Relaxed surfaces of Mg5InAl9Te20 (P1)

Miller indices refer to the conventional cell with roughly a = 13.8 Å, b = 13.8 Å, c = 11.4 Å, alpha = 52.8°, beta = 52.8°, gamma = 90.0°. A slab's termination, or an adsorbate's site, needn't be the most stable one. Unless it was free, the lattice is the bulk crystal's, which may come from another functional.

A (111) slab (18 Al, 2 In, 10 Mg and 40 Te atoms), relaxed in r2SCAN+rVV10 with the first 45 atoms held:
70
Lattice="11.4187 0 0 -5.1574 10.1908 0 0 0 35.6461" pbc="T T F"
Te 0.76 4.687 11.938
Al 4.076 1.052 12.007
Te 3.648 9.83 12.071
Te 8.122 3.942 12.772
Mg 0.009 -0.001 12.997
Al 3.182 5.109 12.975
Te -0.125 9.036 13.17
Al -0.943 4.071 13.911
Te 7.129 7.678 13.881
Te 3.876 2.784 13.982
Te 3.104 6.976 14.809
Mg 6.515 3.112 14.91
Al -1.928 8.13 14.941
Te 0.119 1.936 15.026
Te 7.443 0.67 15.764
Te -1.121 5.802 15.871
Al 5.503 7.159 15.889
Te -1.943 10.039 16.671
Al 9.778 1.033 16.774
Mg 1.483 6.053 16.907
Te 6.488 4.984 17.001
Te 2.462 3.594 17.842
Te 5.27 8.907 17.84
Mg 0.58 10.137 17.815
Te 9.828 2.949 18.657
Mg -3.511 9.117 18.74
Al 4.832 4.154 18.864
Te 1.587 7.848 18.986
Al 0.814 3.053 19.818
Te -2.554 6.687 19.782
Te 5.497 1.838 19.899
Te 4.813 6.051 20.687
Al -0.124 7.065 20.749
Te 1.713 0.805 20.838
In 8.126 2.109 20.759
Al 7.215 6.148 21.744
Te 3.898 9.783 21.674
Te 0.525 4.735 21.808
Te -0.158 9.038 22.509
Al 0.059 0.014 22.711
Mg 3.147 5.095 22.733
Te 8.171 3.941 22.907
Te 4.006 2.583 23.618
Al 2.195 9.167 23.647
Te 7.014 7.88 23.718
Te 5.588 8.514 8.252
Te 9.247 2.873 8.924
Te 1.62 7.91 8.861
Mg 10.321 0.626 9.655
Te -2.444 6.49 9.777
Al -3.749 8.568 9.757
Te 5.49 1.691 10.017
Al 3.797 7.858 10.19
Te 1.644 0.746 10.848
Al 7.895 2.027 10.91
In -0.048 7.261 10.912
Te 4.844 5.727 11.139
Al 6.362 3.042 24.563
Mg -1.724 8.271 24.697
Te -0.094 1.578 24.835
Te 3.276 7.017 24.83
Te 7.431 0.806 25.526
Al 2.334 1.961 25.638
Mg 9.28 3.442 25.616
Al 1.509 5.613 26.054
Te -0.979 5.963 26.201
Te 6.729 4.279 26.807
Te -1.856 10.087 26.886
Mg 5.128 1.97 26.986
Te 2.428 3.743 27.547

A (111) slab (18 Al, 2 In, 10 Mg and 40 Te atoms), relaxed in r2SCAN+rVV10 with the first 45 atoms held:
70
Lattice="11.4187 0 0 -5.1574 10.1908 0 0 0 35.6461" pbc="T T F"
Te 0.76 4.687 11.938
Al 4.076 1.052 12.007
Te 3.648 9.83 12.071
Te 8.122 3.942 12.772
Mg 0.009 -0.001 12.997
Al 3.182 5.109 12.975
Te -0.125 9.036 13.17
Al -0.943 4.071 13.911
Te 7.129 7.678 13.881
Te 3.876 2.784 13.982
Te 3.104 6.976 14.809
Mg 6.515 3.112 14.91
Al -1.928 8.13 14.941
Te 0.119 1.936 15.026
Te 7.443 0.67 15.764
Te -1.121 5.802 15.871
Al 5.503 7.159 15.889
Te -1.943 10.039 16.671
Al 9.778 1.033 16.774
Mg 1.483 6.053 16.907
Te 6.488 4.984 17.001
Te 2.462 3.594 17.842
Te 5.27 8.907 17.84
Mg 0.58 10.137 17.815
Te 9.828 2.949 18.657
Mg -3.511 9.117 18.74
Al 4.832 4.154 18.864
Te 1.587 7.848 18.986
Al 0.814 3.053 19.818
Te -2.554 6.687 19.782
Te 5.497 1.838 19.899
Te 4.813 6.051 20.687
Al -0.124 7.065 20.749
Te 1.713 0.805 20.838
In 8.126 2.109 20.759
Al 7.215 6.148 21.744
Te 3.898 9.783 21.674
Te 0.525 4.735 21.808
Te -0.158 9.038 22.509
Al 0.059 0.014 22.711
Mg 3.147 5.095 22.733
Te 8.171 3.941 22.907
Te 4.006 2.583 23.618
Al 2.195 9.167 23.647
Te 7.014 7.88 23.718
Te 5.586 8.522 8.25
Te 9.242 2.87 8.918
Te 1.61 7.932 8.866
Mg 10.325 0.63 9.662
Te -2.447 6.488 9.78
Al -3.75 8.567 9.754
Te 5.493 1.692 10.015
Al 3.796 7.861 10.185
Te 1.645 0.745 10.845
Al 7.899 2.028 10.914
In -0.052 7.26 10.919
Te 4.836 5.721 11.126
Al 6.361 3.039 24.564
Mg -1.718 8.252 24.701
Te -0.093 1.585 24.824
Te 3.279 7.018 24.82
Te 7.428 0.81 25.528
Al 2.334 1.943 25.636
Mg 9.271 3.438 25.623
Al 1.511 5.554 25.985
Te -0.971 5.945 26.203
Te 6.727 4.293 26.799
Te -1.846 10.074 26.877
Mg 5.099 2.001 26.99
Te 2.434 3.728 27.541

A (212) slab (18 Al, 2 In, 10 Mg and 40 Te atoms), relaxed in r2SCAN+rVV10 with the first 30 atoms held:
70
Lattice="11.4187 0 0 -2.019 18.1242 0 0 0 24.1502" pbc="T T F"
Te 7.289 2.468 9.971
Te 2.359 6.207 10.03
Te 3.876 13.355 10.006
Te -1.121 16.915 9.978
Te 8.805 9.676 10.083
Mg 9.927 3.128 10.616
In 4.987 6.897 10.61
Mg 6.515 14.13 10.612
Mg 0.009 10.477 10.671
Mg 1.483 17.683 10.716
Te 0.119 13.201 11.342
Te 9.993 5.84 11.377
Te 5.033 9.597 11.437
Te 6.488 16.832 11.37
Te 3.606 2.19 11.506
Te 7.443 12.529 12.645
Te 5.917 5.266 12.734
Te 10.883 1.639 12.801
Te 0.867 8.833 12.766
Te 2.462 16.112 12.826
Al 9.778 13.378 13.302
Al 1.895 2.477 13.413
Al 8.34 6.18 13.381
Al 3.229 9.784 13.417
Al 4.832 17.133 13.388
Te 1.861 5.086 13.838
Te 6.832 1.588 13.905
Te 8.261 8.739 13.925
Te 3.214 12.323 13.85
Te -1.591 16.006 13.86
Te 4.173 3.259 6.92
Te 0.592 14.065 7.124
Te 10.585 6.834 7.207
Te 5.57 10.392 7.205
Te 6.964 17.525 7.193
Al 6.125 3.923 8.247
Te 8.081 13.72 8.246
Te 0.015 2.809 8.272
Te 6.635 6.509 8.304
Te 1.61 10.26 8.304
Te 3.027 17.394 8.338
Al 11.016 0.309 8.387
Al 1.208 7.734 8.389
Al 7.625 11.198 8.428
Al 2.626 14.854 8.379
Mg 2.601 3.405 9.203
Al -0.935 14.357 9.219
Al 5.452 18.014 9.244
Al 9.053 7.134 9.287
Al 4.037 10.793 9.263
Al 9.26 2.247 14.803
Al 4.241 5.805 14.824
Al -0.726 9.451 14.847
Mg 5.785 12.917 14.942
Al 0.87 16.659 14.906
Te 4.008 8.342 15.45
Te 9.015 4.781 15.495
Te -1.055 12.014 15.453
Te 5.413 15.731 15.539
Te 2.514 1.078 15.562
Mg 0.077 6.044 15.71
In 7.898 16.87 15.656
Mg 4.96 2.308 15.795
Mg 1.461 13.089 15.782
Mg 6.492 9.531 15.947
Te 5.056 4.7 16.947
Te 10.023 1.094 16.993
Te 0.003 8.359 17.009
Te 1.586 15.471 17.012
Te 6.487 11.791 17.246

A (211) slab (18 Al, 2 In, 10 Mg and 40 Te atoms), relaxed in r2SCAN+rVV10 with the first 30 atoms held:
70
Lattice="11.4215 0 0 2.0205 18.1144 0 0 0 24.1165" pbc="T T F"
Te 8.237 12.171 10.197
Te 4.809 1.224 10.282
Te 9.809 4.924 10.265
Te 3.156 8.589 10.283
Te 1.853 15.821 10.323
Al 11.26 0.36 10.732
Al 4.798 3.832 10.693
Al 9.816 7.488 10.841
Al 3.23 11.121 10.76
Al 8.278 14.723 10.791
Te 8.819 1.14 11.338
Te 2.437 4.798 11.341
Te 12.28 12.089 11.398
Te 5.89 15.628 11.409
Te 7.449 8.426 11.47
Te 1.549 0.574 12.646
Te 5.006 11.342 12.706
Te 6.485 4.077 12.77
Te 11.517 7.759 12.829
Te 9.979 15.057 12.753
Mg 1.434 3.217 13.415
In 6.504 6.807 13.522
Mg 11.417 10.477 13.524
Mg 4.991 14.016 13.536
Mg 9.887 17.755 13.521
Te 3.839 7.558 14.129
Te 8.788 11.263 14.072
Te 2.393 14.707 14.109
Te 5.231 0.344 14.182
Te 10.256 3.983 14.163
Te 6.544 9.121 6.946
Te 8.002 1.671 7.093
Te 1.453 5.405 7.096
Te 11.405 12.597 7.19
Te 5.056 16.249 7.191
Mg 6.415 11.378 8.22
Mg 2.945 0.526 8.386
Mg 7.972 4.044 8.357
Mg 1.428 7.744 8.366
In 11.391 14.937 8.521
Te 0.477 1.722 8.587
Te 5.509 5.172 8.626
Te 8.893 16.153 8.63
Te 10.346 8.912 8.692
Te 3.949 12.571 8.692
Mg 5.684 7.911 9.162
Al 7.223 0.665 9.257
Al 0.81 4.284 9.266
Al 4.315 15.097 9.314
Al 10.668 11.425 9.394
Al 4.025 10.184 14.847
Al 5.441 2.891 14.934
Al 10.493 6.524 14.909
Al 9.006 13.831 14.89
Mg 2.557 17.443 14.954
Al 7.606 9.762 15.72
Al 12.612 13.247 15.725
Al 8.977 2.471 15.786
Te 3 3.484 15.812
Al 2.62 6.009 15.769
Te 1.613 10.7 15.844
Te 6.607 14.427 15.838
Te 8.08 7.201 15.904
Al 6.096 16.975 15.915
Te 11.387 18.087 15.877
Te 6.953 3.428 16.969
Te 12.016 6.864 16.998
Te 5.532 10.455 16.955
Te 10.56 14.049 16.957
Te 4.15 17.732 17.212

A (1-10) slab (18 Al, 2 In, 10 Mg and 40 Te atoms), relaxed in r2SCAN+rVV10 with the first 39 atoms held:
70
Lattice="11.424 0 0 -5.1677 10.1938 0 0 0 33.8336" pbc="T T F"
Te 8.137 3.929 11.867
Mg 3.164 5.085 12.05
Al 6.255 10.163 12.079
Te -0.148 9.039 12.255
Te 0.538 4.717 12.971
Al 7.19 6.115 12.982
Te 3.854 9.831 13.075
Te 1.704 0.821 13.886
Mg 8.089 2.128 14.004
Al -0.174 7.04 13.981
Te 4.803 6.062 14.096
Te 5.486 1.841 14.858
Al 0.739 3.022 14.965
Te -2.586 6.672 14.959
Te 1.559 7.883 15.76
Al 4.859 4.125 15.871
Mg -3.54 9.113 15.963
Te 9.799 2.92 16.09
Te 2.453 3.589 16.934
Te 5.253 8.911 16.899
Mg 5.728 0.044 16.956
Te 6.47 4.969 17.777
In 1.452 6.063 17.857
Al 9.791 1.054 17.962
Te -1.976 10.025 18.031
Al 5.522 7.171 18.836
Te -1.179 5.792 18.869
Te 7.471 0.645 19.011
Te 0.131 1.903 19.734
Al -1.916 8.19 19.831
Mg 6.528 3.082 19.864
Te 3.1 6.996 19.966
Te 3.885 2.786 20.763
Al -0.893 4.036 20.863
Te 7.135 7.663 20.858
Te -0.152 9.025 21.596
Al 3.134 5.065 21.808
Mg -5.125 10.181 21.779
Te 8.154 3.941 21.984
In 0.418 0.665 7.057
Te 2.354 3.722 7.289
Te -1.906 10.087 8.004
Te 6.789 4.483 8.064
Te -1.037 5.984 8.615
Al 1.424 5.599 8.731
Te 7.41 0.784 9.171
Al 2.57 2.03 9.247
Mg 9.18 3.462 9.162
Al 6.289 2.99 10.031
Te 3.23 6.979 9.972
Te 0.034 1.773 10.12
Mg -1.787 8.259 10.064
Te 7.004 7.87 11.036
Al 2.23 9.219 11.072
Te 4.056 2.584 11.314
Te 3.597 9.786 22.396
Al 4.271 1.095 22.74
Te 0.685 4.729 22.811
Al 8.246 1.78 23.679
Te 1.834 0.96 23.835
Mg -0.244 7.256 23.81
Te 4.18 5.883 24.079
Mg 6.709 4.916 24.178
Al 3.369 8.361 24.58
Te 5.84 2.092 24.66
Al -3.959 8.948 24.961
Te -2.784 6.729 25.222
Te 9.942 2.05 25.648
Te 1.205 8.315 25.848
Te 5.232 9.483 26.256

A (011) slab (18 Al, 2 In, 10 Mg and 40 Te atoms), relaxed in r2SCAN+rVV10 with the first 38 atoms held:
70
Lattice="11.4215 0 0 -3.1297 10.992 0 0 0 32.2915" pbc="T T F"
Te -2.269 9.346 11.442
Al 6.824 1.825 11.585
Te 5.382 10.727 11.653
Al 2.799 3.095 12.103
Te 4.464 1.097 12.494
Mg 10.153 4.392 12.467
Te 0.414 2.159 12.71
Te 7.555 3.763 13.107
Al 2.018 7.068 13.404
Te 3.719 5.084 13.571
Al -2.006 8.405 13.872
Te -0.369 6.376 14.254
In 5.401 9.746 14.31
Te 7.016 7.441 14.538
Te 2.735 9.078 15.007
Al 0.421 1.368 15.216
Te -1.007 10.356 15.318
Mg 7.679 2.803 15.696
Te 9.476 0.661 16.097
Mg 3.628 4.091 16.195
Te 5.182 1.83 16.36
Te 0.992 3.372 16.839
Al 7.021 6.809 17.148
Te 8.731 4.883 17.199
Al 2.954 8.164 17.515
Te 4.58 6.139 17.873
Te 0.57 7.184 18.047
Mg -1.108 9.433 17.967
Te 7.685 8.82 18.704
Al 5.256 1.14 18.843
Te 3.902 10.174 18.898
Al 1.253 2.417 19.275
Te 2.885 0.422 19.753
Mg 8.616 3.893 19.766
Te 10.263 1.613 19.937
Te 6.017 3.083 20.466
Al 0.559 6.553 20.61
Te 2.246 4.463 20.678
Te 8.669 8.1 7.301
Te 4.08 9.464 7.728
Mg 6.719 9.849 7.755
Te 10.803 1.591 7.978
Te 3.55 0.095 8.063
Al 1.897 1.787 8.687
Te 6.792 2.394 8.945
Al 9.208 3.298 9.069
Mg 5.212 4.558 9.639
Te 2.459 4.128 9.674
Al 8.414 7.458 9.718
Te -1.184 5.462 9.864
Al 4.333 8.764 10.137
Mg 0.341 10.15 10.663
Te 6.07 6.84 10.798
Te 1.978 7.872 10.907
Al 8.131 7.941 21.165
Te 9.635 5.821 21.535
Mg 3.834 9.341 21.548
Te 5.591 6.997 21.829
Te 1.269 8.465 22.223
Al 10.489 0.83 22.48
Mg 2.878 6.405 22.738
Te -2.532 9.752 22.776
Al 6.397 2.105 22.923
Te 8.075 0.118 23.327
In 2.367 2.925 23.414
Te 4.221 0.98 23.721
Al 5.628 5.401 23.885
Te -0.236 2.72 24.115
Te 7.574 3.961 24.372
Te 3.359 5.17 25.069

A (3-11) slab (27 Al, 3 In, 15 Mg and 60 Te atoms), relaxed in r2SCAN+rVV10 with the first 35 atoms held:
105
Lattice="11.9606 0 0 -5.9684 21.7626 0 0 0 25.5928" pbc="T T F"
Te 1.553 19.481 11.523
Te 1.683 2.153 11.629
Te 7.561 6.469 11.621
Te 1.672 10.758 11.647
Te 7.61 15.083 11.606
Al 0.076 0.072 11.718
Mg -0.004 4.395 11.721
Al 6.012 4.362 11.737
Al 0.014 8.644 11.666
In 0.065 13.09 11.681
Mg 6.062 17.412 11.724
Al -0.065 17.481 11.656
Mg -0.053 21.713 11.683
Te 7.551 2.242 11.791
Te 1.705 6.622 11.804
Mg 5.926 8.747 11.755
Al 5.948 13.034 11.771
Te 1.651 15.423 11.816
Te -4.318 19.731 11.76
Te 7.51 10.988 11.921
Te -1.62 8.809 13.722
Te 10.412 0.204 13.773
Te 4.394 4.456 13.804
Al 8.973 6.566 13.847
Te 4.302 13.189 13.83
Al -3.008 15.236 13.849
Te -1.627 17.463 13.777
Al 3.023 2.208 13.887
Te 10.266 4.273 13.947
Mg 2.958 19.568 13.912
Al 3.02 10.906 13.95
Te -1.592 12.967 13.977
Te 4.467 17.253 13.957
Te -1.622 21.714 14.016
Te 4.344 8.637 14.07
Te 1.389 2.27 6.539
Te 1.394 19.645 6.462
In 5.318 4.374 6.596
Te 1.573 11.024 6.574
Te 7.34 15.318 6.57
Te 7.464 6.514 6.964
Te 7.536 10.774 7.128
Te 7.646 2.066 7.303
Te 1.786 6.348 7.294
Te 1.776 15.19 7.281
Te -4.324 19.477 7.264
Mg 0.325 0.164 7.808
Al 0.439 4.155 7.844
Al 6.382 8.537 7.795
Al 0.566 12.913 7.811
Mg 6.277 13.132 7.756
Al 6.391 17.231 7.814
Al 0.529 21.574 7.771
Mg 0.599 8.854 7.882
Mg 0.422 17.608 7.881
Te 4.393 0.121 9.278
Te -1.487 13.253 9.325
Te 10.353 4.483 9.381
Te 4.33 8.833 9.391
Te 4.397 17.587 9.41
Al -2.923 19.627 9.53
Al 8.948 2.216 9.555
Te 4.46 4.254 9.631
Al 3.139 6.464 9.594
Te -1.49 8.516 9.559
Mg 8.961 10.838 9.551
Al 3.088 15.286 9.576
Te -1.698 17.288 9.575
Te 4.319 12.986 9.667
Te 4.369 21.713 9.694
Te 1.388 6.471 15.687
Te 1.519 15.246 15.941
Te -4.361 19.489 15.887
Te 7.559 10.868 16.049
In 0.018 0.035 16.11
Te 7.358 2.181 16.135
Te 1.642 2.398 16.143
Al -0.142 4.399 16.055
Te 7.75 6.676 16.121
Mg -0.197 8.712 16.133
Al 6.115 8.698 16.05
Te 1.572 10.929 16.117
Al 0.058 13.087 16.142
Te 7.664 15.315 16.115
Al 5.977 17.354 16.071
Mg 5.931 4.582 16.178
Mg 5.898 13.129 16.213
Te 1.493 19.714 16.247
Al -0.105 21.735 16.225
Mg -0.159 17.489 16.309
Al 9.431 2.133 17.677
Al 3.485 15.16 17.668
Al -2.42 10.821 17.761
Al -2.528 19.572 17.796
Mg 2.765 6.726 17.905
Te 10.434 4.403 18.229
Te -1.508 13.155 18.177
Te 4.511 17.434 18.184
Te 4.286 0.153 18.273
Te 4.482 21.707 18.396
Te 4.974 8.323 18.461
Te -1.489 8.659 18.537
Te 4.385 12.988 18.467
Te -1.71 17.379 18.56
Te 5.014 5.488 18.763

A (425) slab (45 Al, 5 In, 25 Mg and 100 Te atoms), relaxed in r2SCAN+rVV10 with the first 35 atoms held:
175
Lattice="18.2396 0 0 7.8699 28.962 0 0 0 23.3081" pbc="T T F"
Te 16.164 0.935 11.498
Te 14.256 6.681 11.461
Te 12.204 12.569 11.491
Te 10.043 18.252 11.46
Te 7.973 24.103 11.544
In 4.659 1.699 11.636
Al 12.676 4.513 11.618
Te 4.286 9.688 11.62
Mg 18.783 13.241 11.632
Mg 0.577 0.156 11.709
Te 6.353 3.956 11.715
Te 10.171 5.089 11.652
Al 16.824 5.981 11.701
Mg 2.573 7.465 11.706
Al 10.716 10.407 11.661
Al 14.712 11.812 11.668
Te 20.401 15.534 11.66
Al 8.58 16.065 11.723
Al 12.565 17.585 11.676
Te 13.953 19.808 11.748
Al 6.535 21.919 11.673
Te 22.169 22.494 11.75
Al 10.516 23.414 11.675
Mg 14.504 24.77 11.685
Te 11.86 25.674 11.739
Te 16.202 27.018 11.695
Al 22.589 27.778 11.738
Te 2.026 2.58 11.758
Te 18.126 8.252 11.849
Te 8.122 10.873 11.837
Te 16.09 14.056 11.753
Te 6.018 16.709 11.814
Mg 16.655 19.02 11.761
Te 18.349 21.184 11.812
Te 20.012 28.288 11.81
Te 9.987 18.185 6.486
Te 16.127 0.773 6.68
Te 11.878 12.382 6.685
Te 7.77 23.979 6.739
Te 13.945 6.581 6.753
Te 18.15 21.127 7.02
Te 10.077 5.134 7.139
Te 2.034 2.627 7.232
Te 7.981 11.003 7.247
Te 16.018 14.188 7.238
Te 5.836 16.81 7.168
Te 22.153 22.58 7.24
Te 12.051 25.778 7.192
Te 20.094 28.414 7.207
Te 18.168 8.305 7.329
Te 3.921 9.6 7.348
Te 14.116 20.004 7.348
Te 5.987 3.781 7.433
Te 19.981 15.362 7.416
Te 15.997 26.954 7.397
Mg 0.395 0.592 7.835
Al 12.589 4.844 7.834
Mg 8.519 16.378 7.777
In 12.308 18.047 7.804
Mg 10.295 23.861 7.846
Mg 16.433 6.362 7.906
Al 10.515 10.71 7.851
Mg 14.34 12.204 7.895
Al 20.38 20.722 7.937
Al 6.458 22.265 7.894
Al 22.613 28.097 7.854
Al 4.163 15.069 8.021
Al 8.376 3.425 8.106
Al 6.286 9.216 8.069
Al 18.399 26.657 8.072
Te 5.079 0.194 9.287
Te 3.018 6.09 9.32
Te 19.132 11.784 9.281
Te 14.931 23.416 9.336
Al 1.632 3.826 9.41
Al 15.678 15.365 9.433
Te 17.056 17.635 9.376
Mg 17.437 22.329 9.399
Al 11.446 26.892 9.372
Te 13.504 3.115 9.501
Al 5.46 5.241 9.513
Mg 9.702 6.73 9.505
Te 11.369 8.958 9.526
Al 17.732 9.535 9.486
Al 3.356 10.989 9.476
Al 19.524 16.826 9.498
Mg 5.441 18.252 9.528
Al 13.523 21.249 9.523
Te 8.902 27.486 9.522
Al 15.44 28.338 9.519
Mg 11.744 0.971 9.603
Mg 7.547 12.529 9.645
Te 4.848 13.216 9.65
Te 13.034 15.991 9.619
Te 7.189 20.451 9.563
Te 10.914 21.799 9.635
In 21.647 24.189 9.571
Te 23.442 26.344 9.589
Te 9.042 1.601 9.748
Te 17.255 4.365 9.682
Te 7.016 7.415 9.705
Te 15.138 10.188 9.666
Te 9.297 14.618 9.675
Te 21.025 19.044 9.74
Te 18.956 24.807 9.709
Te 5.217 13.151 13.49
Te 9.248 1.679 13.591
Te 7.151 7.395 13.57
Te 21.382 19.038 13.589
Te 19.221 24.757 13.587
Al 3.568 11.09 13.738
Te 17.491 4.608 13.839
In 13.753 8.263 13.836
Te 19.273 11.53 13.772
Te 13.402 16.248 13.779
Al 19.822 16.961 13.793
Te 11.339 22.082 13.78
Al 17.694 22.662 13.836
Al 15.641 28.53 13.782
Al 11.834 0.97 13.928
Mg 15.722 2.274 13.944
Te 13.097 3.279 13.897
Al 5.633 5.374 13.884
Te 3.008 5.779 13.942
Te 11.118 9.124 13.913
Te 15.498 10.56 13.868
Al 5.712 18.35 13.866
Mg 9.649 19.757 13.857
Te 6.964 20.648 13.935
Te 15.086 23.142 13.935
Al 21.802 24.105 13.937
Te 23.072 26.395 13.921
Te 12.992 28.948 13.876
Al 7.851 12.468 13.973
Mg 11.691 13.919 13.97
Te 9.027 14.818 13.999
Te 17.198 17.321 13.981
Mg 7.527 25.528 14.033
Te 9.284 27.749 13.974
Mg 9.855 6.589 14.062
In 4.699 15.179 15.279
Al 4.475 1.974 15.442
Al 16.729 6.505 15.406
Al 2.442 7.798 15.422
Mg 6.736 9.298 15.437
Al 12.578 18.068 15.425
Mg 20.792 20.961 15.437
Al 14.477 25.138 15.417
Mg 18.785 26.783 15.373
Al 0.485 0.601 15.501
Mg 18.57 13.457 15.533
Al 16.588 19.309 15.483
Al 10.471 23.859 15.459
Mg 8.901 3.513 15.633
Al 14.558 12.363 15.614
Te 6.094 3.891 16.045
Te 4.015 9.768 16.018
Te 20.291 15.617 16.033
Te 16.046 27.125 16.009
Te 14.341 6.837 16.13
Te 6.307 17.174 16.1
Te 18.105 21.316 16.126
Te 22.351 22.98 16.131
Te 8.178 11.383 16.229
Te 12.165 12.492 16.219
Te 10.263 18.475 16.189
Te 20.19 28.87 16.176
Te 16.415 1.036 16.276
Te 8.146 24.047 16.259
Te 12.219 25.496 16.445
Te 2.225 2.263 16.485
Te 10.251 5.553 16.495
Te 18.424 8.09 16.502
Te 14.322 19.63 16.508
Te 16.229 13.889 16.695

A (-243) slab (45 Al, 5 In, 25 Mg and 100 Te atoms), relaxed in r2SCAN+rVV10 with the first 35 atoms held:
175
Lattice="18.2363 0 0 7.831 28.9819 0 0 0 23.2956" pbc="T T F"
Te 6.951 1.013 11.457
Te 15.067 3.675 11.549
Te 4.831 6.847 11.496
Te 13.088 9.478 11.462
Te 10.872 15.127 11.538
Te 19.031 18.371 11.504
Te 8.953 20.999 11.545
Te 20.714 25.507 11.517
Te 25.096 26.866 11.544
Al 0.368 0.15 11.647
Al 4.345 1.653 11.595
Te 10.792 2.192 11.621
Mg 12.378 4.513 11.645
Al 16.506 5.872 11.573
Al 2.234 7.331 11.596
Mg 10.393 10.247 11.63
Al 14.399 11.753 11.647
Te 20.987 12.672 11.616
Te 6.599 13.748 11.59
Mg 12.278 17.502 11.618
Al 16.465 18.948 11.587
Te 22.787 19.643 11.594
In 6.275 21.893 11.598
Al 10.287 23.312 11.602
Te 16.857 24.168 11.565
Al 14.304 24.749 11.581
Mg 22.408 27.672 11.552
Te 8.665 8.047 11.684
Al 18.461 13.169 11.725
Mg 8.269 16.002 11.651
Te 19.01 5.145 11.838
Te 16.917 11.036 11.79
Te 15.003 16.782 11.804
Te 12.816 22.592 11.768
Te 10.731 28.448 11.835
Te 15.004 3.823 6.562
Te 12.762 9.651 6.814
Te 20.892 12.243 6.832
Te 10.718 15.423 6.84
Te 8.586 21.235 6.8
Te 24.675 27.034 6.843
Te 12.663 22.605 7.029
Te 6.648 0.517 7.149
Te 19.061 5.132 7.087
Te 16.854 10.949 7.141
Te 14.773 16.639 7.058
Te 18.851 17.826 7.123
Te 16.718 23.654 7.147
Te 10.49 28.309 7.118
Te 10.938 2.096 7.212
Te 4.676 6.377 7.167
Te 20.891 25.377 7.195
Te 8.945 7.947 7.319
Te 6.899 13.808 7.259
Te 22.958 19.587 7.275
Al 16.654 5.328 7.685
Mg 4.11 14.199 7.71
Mg 8.296 2.483 7.838
Mg 12.657 4.192 7.75
Al 12.409 17.084 7.849
Al 6.33 21.543 7.833
Al 10.342 22.85 7.82
Al 22.405 27.389 7.849
Al 10.524 9.95 7.899
Al 14.522 11.239 7.859
Al 8.466 15.77 7.903
Mg 20.216 19.955 7.921
Mg 18.179 25.733 7.883
Al 8.171 28.632 7.897
In 6.223 8.395 8.008
Mg 21.166 11.109 9.235
Te 3.943 2.886 9.303
Te 11.56 18.941 9.336
Mg 13.309 21.189 9.29
Te 23.941 23.555 9.335
Al 15.101 28.354 9.304
Te 13.982 0.384 9.36
Al 11.35 0.79 9.422
Mg 1.261 3.749 9.361
Al 5.171 5.195 9.436
Te 15.724 7.115 9.41
Te 20.006 8.602 9.406
Mg 17.38 9.454 9.39
Te 9.959 11.94 9.402
Te 18.12 14.407 9.369
In 15.473 15.38 9.409
Al 19.357 16.784 9.372
Te 7.82 17.737 9.428
Te 15.983 20.283 9.378
Al 17.217 22.609 9.397
Te 13.814 26.065 9.373
Mg 11.153 26.987 9.409
Te 17.753 1.473 9.547
Te 11.91 6.188 9.481
Al 7.354 12.399 9.462
Te 13.65 13.101 9.482
Al 5.206 18.158 9.475
Al 21.289 24.04 9.475
Te 9.463 24.627 9.488
Al 9.366 6.535 9.628
Te 7.744 4.497 9.67
Te 21.935 16.065 9.707
Te 17.655 27.677 9.723
Te 5.747 10.387 9.771
Te 19.807 21.928 9.758
Te 22.137 16.145 13.546
Te 18.061 27.607 13.506
Te 8.114 4.504 13.617
Te 16.07 7.571 13.569
Te 5.915 10.302 13.607
Te 13.919 13.356 13.649
Te 19.973 21.883 13.649
Te 9.897 24.904 13.637
Te 3.668 3.075 13.671
Mg 5.412 5.155 13.65
Te 19.808 8.798 13.748
Te 15.644 20.322 13.714
Te 13.53 26.225 13.713
In 15.365 28.373 13.678
Al 11.685 0.916 13.755
Te 18.153 1.639 13.762
Al 15.584 2.271 13.759
Al 9.571 6.748 13.831
Al 13.412 8.213 13.829
Mg 3.238 11.044 13.776
Al 7.494 12.484 13.763
Te 17.67 14.628 13.801
Mg 19.442 16.769 13.754
Al 5.393 18.359 13.84
Te 11.861 19.219 13.76
Mg 17.322 22.545 13.803
Al 7.293 25.515 13.821
Al 11.294 13.932 13.858
Mg 21.536 24.24 13.903
Te 14.137 0.067 13.963
Te 12.04 5.954 14.015
Te 9.934 11.635 13.996
Te 7.836 17.518 13.966
Al 9.305 19.739 14
Te 24.14 23.274 13.959
Al 8.819 2.654 15.227
Al 6.638 8.499 15.231
Al 4.585 14.323 15.179
Al 20.621 20.073 15.247
In 16.857 5.509 15.28
Al 2.459 7.082 15.398
Mg 14.774 11.385 15.41
Al 16.432 18.579 15.437
Al 18.625 25.932 15.397
Mg 4.354 1.155 15.482
Al 18.584 12.898 15.469
Mg 12.5 17.158 15.476
Mg 10.497 22.884 15.47
Al 14.351 24.483 15.465
Mg 8.549 28.5 15.558
Te 11.212 2.305 15.891
Te 6.963 13.923 15.86
Te 23.022 19.739 15.936
Te 15.15 3.546 15.979
Te 8.991 8.097 15.98
Te 13.091 9.389 16.022
Te 24.896 26.627 15.98
Te 7.138 0.869 16.051
Te 4.945 6.694 16.064
Te 21.104 12.617 16.141
Te 10.907 15.084 16.07
Te 18.952 18.27 16.121
Te 8.728 20.984 16.109
Te 16.85 24.174 16.129
Te 20.931 25.691 16.179
Te 15.037 16.896 16.546
Te 13.021 22.734 16.542
Te 19.265 5.428 16.617
Te 17.25 11.164 16.583
Te 10.947 28.206 16.684
